Relaxed point defects in MgBeTe2 (I-42d)

Each is one defect in a periodic cell, named by the atoms that it adds and removes. Nearby atoms may have rearranged, and its site needn't be the most stable one. Unless it was free, the lattice is the bulk crystal's, which may come from another functional.

Sc in place of one Mg atom (Be12Mg11ScTe24, charge +1), loosely relaxed in r2SCAN+rVV10:
48
Lattice="3.0645 -9.1936 -5.8421 3.0645 9.1936 -5.8421 9.1936 -3.0645 5.8421" pbc="T T T"
Mg 6.165 -3.077 -8.754
Be 9.208 -0.037 -8.739
Mg 6.099 3.08 -8.746
Te 4.591 -4.842 -7.314
Te 7.658 -1.264 -7.294
Te 4.598 1.263 -7.298
Be 6.152 -6.084 -5.887
Mg 9.183 -3.074 -5.84
Be 6.123 -0.001 -5.834
Be 12.205 0.03 -5.81
Mg 9.181 3.056 -5.837
Be 6.174 6.094 -5.806
Te 4.89 -7.641 -4.386
Te 7.383 -4.596 -4.378
Te 13.494 -4.614 -4.373
Te 4.858 -1.538 -4.381
Te 10.975 -1.529 -4.384
Te 7.39 1.529 -4.379
Te 4.867 4.587 -4.386
Be 12.217 3.045 -2.952
Mg 9.193 -6.121 -2.935
Be 6.126 -3.062 -2.923
Be 12.232 -3.024 -2.899
Mg 3.091 0.03 -2.947
Mg 9.173 -0.008 -2.923
Be 6.132 3.057 -2.928
Mg 9.175 6.096 -2.937
Te 10.696 -10.411 -1.479
Te 7.657 -7.915 -1.475
Te 4.6 -4.338 -1.47
Te 10.721 -4.326 -1.472
Te 1.563 -1.836 -1.476
Te 7.656 -1.803 -1.461
Te 4.602 1.808 -1.458
Te 10.724 1.785 -1.473
Te 7.653 4.324 -1.457
Mg 12.252 -6.111 -0.006
Be 9.189 -3.063 -0.015
Mg 6.137 0.001 -0.013
Mg 12.257 -0.004 -0.002
Be 9.175 3.024 -0.043
Te 7.922 -4.595 1.446
Te 10.459 -7.652 1.453
Te 4.346 -1.528 1.464
Te 10.458 -1.536 1.452
Te 7.927 1.533 1.457
Be 9.23 0.025 2.882
Sc 9.187 -3.061 5.824

Sc in place of one Mg atom (Be12Mg11ScTe24, charge -1, atomic moments summing to 1 μB), loosely relaxed in r2SCAN+rVV10:
48
Lattice="3.0645 -9.1936 -5.8421 3.0645 9.1936 -5.8421 9.1936 -3.0645 5.8421" pbc="T T T"
Sc 6.133 -0.152 -11.536
Mg 6.164 -2.938 -8.92
Te 4.66 -4.802 -7.359
Te 7.666 -1.243 -7.315
Te 4.588 1.262 -7.321
Be 6.176 -6.067 -5.873
Mg 3.095 -3.058 -5.861
Mg 9.201 -3.028 -5.869
Be 6.144 -0.002 -5.86
Be 6.152 6.074 -5.859
Te 4.949 -7.585 -4.387
Te 7.443 -4.556 -4.389
Te 4.886 -1.522 -4.389
Te 10.969 -1.494 -4.378
Te 7.401 1.536 -4.395
Te 4.86 4.569 -4.406
Te 13.295 -4.679 -4.307
Be 6.126 -9.18 -2.939
Mg 3.082 -6.144 -2.943
Mg 9.194 -6.12 -2.919
Be 6.151 -3.058 -2.935
Be 12.168 -3.04 -2.897
Mg 3.055 -0.007 -2.937
Mg 9.177 0.017 -2.922
Be 6.114 3.051 -2.947
Te 7.67 -7.918 -1.464
Te 4.634 -4.357 -1.479
Te 1.612 -1.875 -1.526
Te 7.655 -1.786 -1.451
Te 4.602 1.795 -1.472
Te 10.709 1.807 -1.453
Te 7.632 4.33 -1.488
Te 10.728 -10.448 -1.431
Te 10.69 -4.32 -1.416
Be 9.197 -9.171 -0.007
Mg 6.144 -6.137 -0.007
Be 9.167 -3.058 0.028
Mg 6.087 -0.023 0.013
Mg 12.243 -0.013 -0.017
Be 9.092 3.019 -0.019
Te 10.48 -7.661 1.448
Te 7.911 -4.6 1.476
Te 4.317 -1.564 1.473
Te 10.447 -1.523 1.475
Te 7.877 1.489 1.474
Be 9.201 -6.143 2.905
Mg 6.149 -3.047 2.95
Be 9.206 0.007 2.951

Sc in place of one Mg atom (Be12Mg11ScTe24, charge -3, atomic moments summing to 0.9 μB), loosely relaxed in r2SCAN+rVV10:
48
Lattice="3.0645 -9.1936 -5.8421 3.0645 9.1936 -5.8421 9.1936 -3.0645 5.8421" pbc="T T T"
Sc 6.245 -0.121 -11.405
Mg 5.378 2.014 -9.592
Mg 6.246 -2.72 -9.099
Te 4.722 -4.702 -7.444
Te 7.694 -1.174 -7.297
Te 4.487 1.213 -7.096
Be 6.227 -6.006 -5.93
Mg 3.129 -3.104 -5.813
Mg 9.236 -2.947 -5.841
Be 6.16 -0.002 -5.785
Mg 3.025 3.092 -5.754
Te 5.094 -7.503 -4.403
Te 13.236 -4.578 -4.362
Te 7.49 -4.515 -4.402
Te 7.45 1.559 -4.371
Te 4.902 4.609 -4.411
Te 4.923 -1.554 -4.334
Te 11.003 -1.452 -4.304
Be 6.163 -9.126 -2.975
Mg 3.068 0.011 -2.967
Be 6.152 3.096 -2.971
Mg 9.172 -6.113 -2.904
Be 6.125 -3.129 -2.864
Mg 9.184 0.027 -2.869
Be 12.174 -3.057 -2.812
Te 4.556 -4.455 -1.587
Te 1.615 -1.843 -1.516
Te 4.638 1.828 -1.516
Te 7.636 4.393 -1.489
Te 10.815 -10.436 -1.374
Te 7.708 -7.926 -1.432
Te 10.664 -4.372 -1.351
Te 7.656 -1.803 -1.418
Te 10.711 1.834 -1.398
Mg 6.116 -6.091 -0.084
Be 3.165 -3.152 -0.092
Mg 6.073 -0.019 0.016
Be 9.056 3.061 0.004
Be 9.285 -9.152 0.052
Be 9.144 -3.079 0.077
Te 10.521 -7.648 1.537
Te 7.889 -4.623 1.511
Te 4.327 -1.565 1.472
Te 10.402 -1.512 1.519
Te 7.849 1.508 1.473
Be 9.209 -6.127 2.936
Mg 6.208 -2.978 2.956
Be 9.178 0.044 2.963

Sc in place of one Mg atom (Be12Mg11ScTe24, charge -2, atomic moments summing to 1.2 μB), loosely relaxed in r2SCAN+rVV10:
48
Lattice="3.0645 -9.1936 -5.8421 3.0645 9.1936 -5.8421 9.1936 -3.0645 5.8421" pbc="T T T"
Sc 6.209 -0.137 -11.454
Mg 6.22 -2.776 -9.103
Mg 6.097 2.959 -8.856
Te 4.704 -4.737 -7.437
Te 7.68 -1.231 -7.304
Te 4.573 1.233 -7.305
Be 6.185 -6.028 -5.925
Mg 3.107 -3.082 -5.883
Mg 9.218 -3.004 -5.856
Be 6.154 6.048 -5.868
Be 6.141 -0.01 -5.847
Te 5.029 -7.547 -4.383
Te 13.246 -4.607 -4.389
Te 7.458 -4.548 -4.403
Te 4.883 -1.541 -4.386
Te 10.973 -1.474 -4.355
Te 7.408 1.529 -4.389
Te 4.862 4.545 -4.419
Mg 3.037 -0.027 -2.954
Be 6.111 3.047 -2.96
Be 6.14 -9.173 -2.94
Mg 9.192 -6.115 -2.914
Be 6.134 -3.09 -2.934
Be 12.155 -3.06 -2.893
Mg 9.175 0.016 -2.894
Be 12.254 3.058 -2.906
Mg 9.246 6.159 -2.838
Te 4.601 -4.402 -1.512
Te 1.596 -1.878 -1.503
Te 4.595 1.781 -1.489
Te 7.607 4.332 -1.492
Te 10.786 -10.441 -1.379
Te 7.694 -7.921 -1.447
Te 10.673 -4.328 -1.389
Te 7.635 -1.804 -1.443
Te 10.703 1.809 -1.419
Be 9.233 -9.178 0.015
Mg 6.14 -6.139 -0.018
Mg 6.061 -0.046 0.023
Mg 12.233 -0.043 -0.007
Be 9.056 3.027 -0.001
Be 9.137 -3.079 0.051
Te 10.482 -7.64 1.461
Te 7.889 -4.611 1.508
Te 4.316 -1.594 1.496
Te 10.421 -1.53 1.481
Te 7.848 1.475 1.474
Be 9.197 0.02 2.956

Sc in place of one Mg atom (Be12Mg11ScTe24, atomic moments summing to 0.7 μB), loosely relaxed in r2SCAN+rVV10:
48
Lattice="3.0645 -9.1936 -5.8421 3.0645 9.1936 -5.8421 9.1936 -3.0645 5.8421" pbc="T T T"
Sc 6.136 0.011 -11.66
Mg 6.134 -3.066 -8.784
Te 4.601 -4.844 -7.312
Te 7.656 -1.249 -7.328
Te 4.594 1.264 -7.32
Be 6.182 -6.067 -5.871
Mg 9.204 -3.04 -5.874
Be 6.125 0.002 -5.854
Mg 3.069 -3.053 -5.845
Be 6.168 6.084 -5.838
Te 4.956 -7.57 -4.365
Te 13.434 -4.665 -4.362
Te 7.426 -4.552 -4.392
Te 4.86 -1.52 -4.383
Te 10.985 -1.517 -4.39
Te 7.398 1.53 -4.391
Te 4.863 4.579 -4.396
Be 6.15 -9.184 -2.918
Mg 3.066 -6.119 -2.922
Mg 9.192 -6.113 -2.935
Be 6.137 -3.051 -2.931
Be 12.227 -3.057 -2.918
Mg 3.061 0.004 -2.918
Mg 9.184 -0.002 -2.925
Be 6.127 3.055 -2.937
Be 12.253 3.059 -2.928
Te 10.672 -10.383 -1.48
Te 7.657 -7.893 -1.464
Te 4.625 -4.343 -1.474
Te 10.715 -4.327 -1.453
Te 1.594 -1.864 -1.475
Te 7.659 -1.793 -1.456
Te 4.604 1.803 -1.467
Te 10.718 1.792 -1.468
Te 7.652 4.325 -1.477
Be 9.164 -9.146 0.007
Mg 6.132 -6.124 0.007
Be 9.186 -3.062 0.003
Mg 6.11 -0.013 -0.007
Mg 12.249 -0.011 -0.01
Be 9.143 3.019 -0.025
Te 10.467 -7.648 1.46
Te 7.927 -4.593 1.467
Te 4.331 -1.539 1.469
Te 10.456 -1.533 1.466
Te 7.892 1.513 1.454
Mg 6.135 -3.062 2.926
Be 9.196 0.016 2.906

Sc in place of one Mg atom (Be12Mg11ScTe24, charge +1), relaxed in HSE06:
48
Lattice="3.0645 -9.1936 -5.8421 3.0645 9.1936 -5.8421 9.1936 -3.0645 5.8421" pbc="T T T"
Mg 6.165 -3.077 -8.755
Be 9.204 -0.034 -8.741
Mg 6.097 3.084 -8.744
Te 4.592 -4.852 -7.314
Te 7.659 -1.255 -7.295
Te 4.599 1.256 -7.3
Be 6.147 -6.09 -5.886
Mg 9.187 -3.073 -5.839
Be 6.124 -0.001 -5.837
Be 12.212 0.024 -5.813
Mg 3.065 3.061 -5.844
Mg 9.182 3.056 -5.834
Be 6.166 6.1 -5.811
Te 4.886 -7.65 -4.394
Te 7.372 -4.597 -4.381
Te 13.495 -4.605 -4.386
Te 4.87 -1.536 -4.382
Te 10.989 -1.53 -4.383
Te 7.378 1.528 -4.379
Te 4.879 4.589 -4.389
Mg 9.191 -6.12 -2.933
Be 6.124 -3.063 -2.924
Be 12.237 -3.027 -2.902
Mg 3.091 0.03 -2.948
Mg 9.172 -0.008 -2.922
Be 12.219 3.049 -2.949
Be 6.131 3.057 -2.927
Mg 9.175 6.096 -2.94
Te 10.71 -10.418 -1.467
Te 7.656 -7.93 -1.47
Te 4.598 -4.326 -1.466
Te 10.725 -4.315 -1.472
Te 1.549 -1.829 -1.466
Te 7.655 -1.815 -1.461
Te 4.6 1.816 -1.459
Te 10.727 1.795 -1.472
Te 7.655 4.314 -1.459
Mg 12.252 -6.111 -0.004
Be 9.189 -3.065 -0.016
Mg 6.137 0 -0.012
Be 9.178 3.027 -0.044
Te 7.935 -4.595 1.448
Te 10.443 -7.653 1.455
Te 4.33 -1.527 1.465
Te 10.447 -1.538 1.453
Te 7.941 1.533 1.457
Be 9.229 0.021 2.886
Sc 9.187 -3.064 5.828

Sc in place of one Mg atom (Be12Mg11ScTe24, atomic moments summing to 0.7 μB), relaxed in HSE06:
48
Lattice="3.0645 -9.1936 -5.8421 3.0645 9.1936 -5.8421 9.1936 -3.0645 5.8421" pbc="T T T"
Sc 6.134 0.004 -11.665
Mg 6.13 -3.063 -8.784
Te 4.6 -4.856 -7.31
Te 7.657 -1.238 -7.333
Te 4.595 1.254 -7.324
Be 6.169 -6.081 -5.861
Mg 9.208 -3.035 -5.876
Be 6.127 0.002 -5.86
Mg 3.067 -3.054 -5.843
Mg 9.199 3.072 -5.826
Te 4.945 -7.588 -4.371
Te 7.415 -4.552 -4.401
Te 13.439 -4.649 -4.369
Te 4.878 -1.522 -4.389
Te 11.001 -1.518 -4.391
Te 7.383 1.53 -4.39
Te 4.872 4.584 -4.398
Be 6.146 -9.177 -2.922
Mg 3.07 -6.121 -2.922
Mg 9.191 -6.112 -2.933
Be 6.14 -3.054 -2.931
Be 12.231 -3.063 -2.921
Mg 3.065 0.002 -2.924
Mg 9.186 -0.001 -2.926
Be 6.125 3.059 -2.936
Be 12.259 3.054 -2.924
Te 10.682 -10.39 -1.476
Te 7.657 -7.908 -1.456
Te 4.627 -4.331 -1.467
Te 1.586 -1.861 -1.479
Te 7.661 -1.803 -1.456
Te 4.6 1.816 -1.468
Te 10.721 1.803 -1.462
Te 7.654 4.318 -1.476
Te 10.714 -4.311 -1.449
Be 9.175 -9.156 0
Be 3.093 -3.101 -0.007
Be 9.184 -3.063 0.008
Mg 6.108 -0.013 -0.005
Mg 12.25 -0.015 -0.008
Be 9.152 3.032 -0.018
Te 7.909 1.518 1.449
Te 10.453 -7.657 1.461
Te 7.941 -4.591 1.48
Te 4.312 -1.54 1.465
Te 10.441 -1.533 1.474
Mg 6.129 -3.057 2.925
Be 9.189 0.017 2.911

Sc in place of one Mg atom (Be12Mg11ScTe24, charge -1, atomic moments summing to 0.9 μB), relaxed in HSE06:
48
Lattice="3.0645 -9.1936 -5.8421 3.0645 9.1936 -5.8421 9.1936 -3.0645 5.8421" pbc="T T T"
Sc 6.135 -0.173 -11.515
Mg 6.183 -2.912 -8.961
Te 4.666 -4.797 -7.375
Te 7.666 -1.226 -7.317
Te 4.592 1.248 -7.321
Be 6.159 -6.072 -5.883
Mg 3.1 -3.06 -5.862
Mg 9.198 -3.023 -5.868
Be 6.147 -0.004 -5.856
Be 6.141 6.078 -5.868
Te 4.938 -7.595 -4.406
Te 7.425 -4.562 -4.401
Te 4.901 -1.524 -4.386
Te 10.981 -1.494 -4.38
Te 7.39 1.537 -4.392
Te 4.878 4.562 -4.41
Te 13.273 -4.653 -4.314
Be 6.115 -9.171 -2.948
Mg 3.083 -6.142 -2.939
Mg 9.193 -6.119 -2.923
Be 6.157 -3.061 -2.935
Be 12.158 -3.037 -2.889
Mg 3.048 -0.012 -2.942
Mg 9.181 0.019 -2.921
Be 6.114 3.051 -2.947
Te 7.677 -7.941 -1.465
Te 4.64 -4.347 -1.474
Te 1.597 -1.872 -1.511
Te 4.596 1.803 -1.476
Te 7.632 4.323 -1.486
Te 10.761 -10.459 -1.409
Te 10.686 -4.31 -1.406
Te 7.656 -1.793 -1.449
Te 10.715 1.822 -1.442
Be 9.211 -9.185 -0.013
Mg 6.153 -6.144 -0.003
Be 9.163 -3.059 0.033
Mg 6.079 -0.026 0.012
Mg 12.245 -0.016 -0.011
Be 9.091 3.029 -0.012
Te 10.471 -7.664 1.445
Te 7.925 -4.6 1.487
Te 4.294 -1.564 1.471
Te 10.433 -1.524 1.478
Te 7.887 1.486 1.469
Be 9.211 -6.143 2.91
Mg 6.15 -3.038 2.952
Be 9.205 0.006 2.957

Sc in place of one Mg atom (Be12Mg11ScTe24, charge -3, atomic moments summing to 0.9 μB), relaxed in HSE06:
48
Lattice="3.0645 -9.1936 -5.8421 3.0645 9.1936 -5.8421 9.1936 -3.0645 5.8421" pbc="T T T"
Sc 6.231 -0.12 -11.407
Mg 5.376 2.017 -9.587
Mg 6.264 -2.699 -9.121
Te 4.72 -4.724 -7.437
Te 7.698 -1.158 -7.293
Te 4.465 1.185 -7.076
Be 6.224 -6.026 -5.928
Mg 3.128 -3.102 -5.817
Mg 9.233 -2.948 -5.836
Be 6.155 -0.009 -5.781
Mg 3.029 3.09 -5.743
Te 5.099 -7.541 -4.434
Te 13.232 -4.563 -4.376
Te 7.471 -4.52 -4.406
Te 7.437 1.557 -4.375
Te 4.921 4.606 -4.414
Te 4.933 -1.559 -4.327
Te 11.017 -1.458 -4.307
Be 6.165 -9.125 -2.979
Mg 3.062 0.009 -2.972
Be 6.155 3.093 -2.972
Mg 9.172 -6.113 -2.907
Be 6.137 -3.122 -2.861
Mg 9.192 0.031 -2.874
Be 12.174 -3.061 -2.819
Te 4.57 -4.428 -1.578
Te 1.607 -1.838 -1.495
Te 4.639 1.832 -1.523
Te 7.641 4.38 -1.49
Te 10.818 -10.437 -1.367
Te 7.71 -7.939 -1.433
Te 10.659 -4.355 -1.354
Te 7.666 -1.801 -1.418
Te 10.714 1.851 -1.39
Mg 6.121 -6.09 -0.082
Be 3.161 -3.143 -0.094
Be 9.291 -9.157 0.05
Mg 6.068 -0.024 0.021
Be 9.057 3.067 0.014
Be 9.143 -3.079 0.078
Te 10.495 -7.63 1.525
Te 7.903 -4.619 1.516
Te 4.311 -1.566 1.476
Te 10.387 -1.512 1.516
Te 7.861 1.502 1.471
Be 9.215 -6.114 2.944
Mg 6.207 -2.973 2.951
Be 9.175 0.036 2.969

Sc in place of one Mg atom (Be12Mg11ScTe24, charge -2, atomic moments summing to 0.6 μB), relaxed in HSE06:
48
Lattice="3.0645 -9.1936 -5.8421 3.0645 9.1936 -5.8421 9.1936 -3.0645 5.8421" pbc="T T T"
Mg 5.429 2.146 -9.562
Mg 6.119 -3.037 -8.774
Te 4.614 -4.861 -7.296
Te 7.668 -1.195 -7.346
Te 4.49 1.207 -7.102
Be 6.264 -6.074 -5.87
Mg 9.24 -2.963 -5.86
Mg 3.079 -3.079 -5.783
Be 6.137 -0.001 -5.803
Mg 3.033 3.089 -5.759
Sc 3.154 -9.07 -5.687
Te 5.146 -7.555 -4.358
Te 13.47 -4.604 -4.368
Te 7.468 -4.509 -4.398
Te 7.431 1.551 -4.385
Te 4.893 4.636 -4.395
Te 4.911 -1.546 -4.339
Te 11.042 -1.495 -4.332
Be 6.166 3.098 -2.961
Be 6.233 -9.16 -2.949
Mg 9.168 -6.116 -2.902
Be 6.108 -3.11 -2.865
Be 12.275 -3.084 -2.858
Mg 3.063 0.014 -2.945
Mg 9.203 0.005 -2.897
Te 4.511 -4.41 -1.6
Te 10.707 -10.391 -1.463
Te 1.553 -1.796 -1.464
Te 4.649 1.834 -1.517
Te 7.677 4.369 -1.469
Te 7.68 -7.922 -1.412
Te 10.7 -4.348 -1.409
Te 7.666 -1.806 -1.437
Te 10.718 1.832 -1.42
Mg 6.076 -6.06 -0.097
Be 3.135 -3.108 -0.1
Be 9.166 -3.079 0.033
Mg 6.113 -0.007 0.011
Be 9.157 3.077 0.022
Be 9.26 -9.138 0.05
Te 4.334 -1.558 1.444
Te 10.442 -7.594 1.527
Te 7.904 -4.609 1.469
Te 10.401 -1.524 1.496
Te 7.896 1.544 1.461
Be 9.177 -6.08 2.946
Mg 6.177 -3.014 2.9
Be 9.138 0.008 2.921
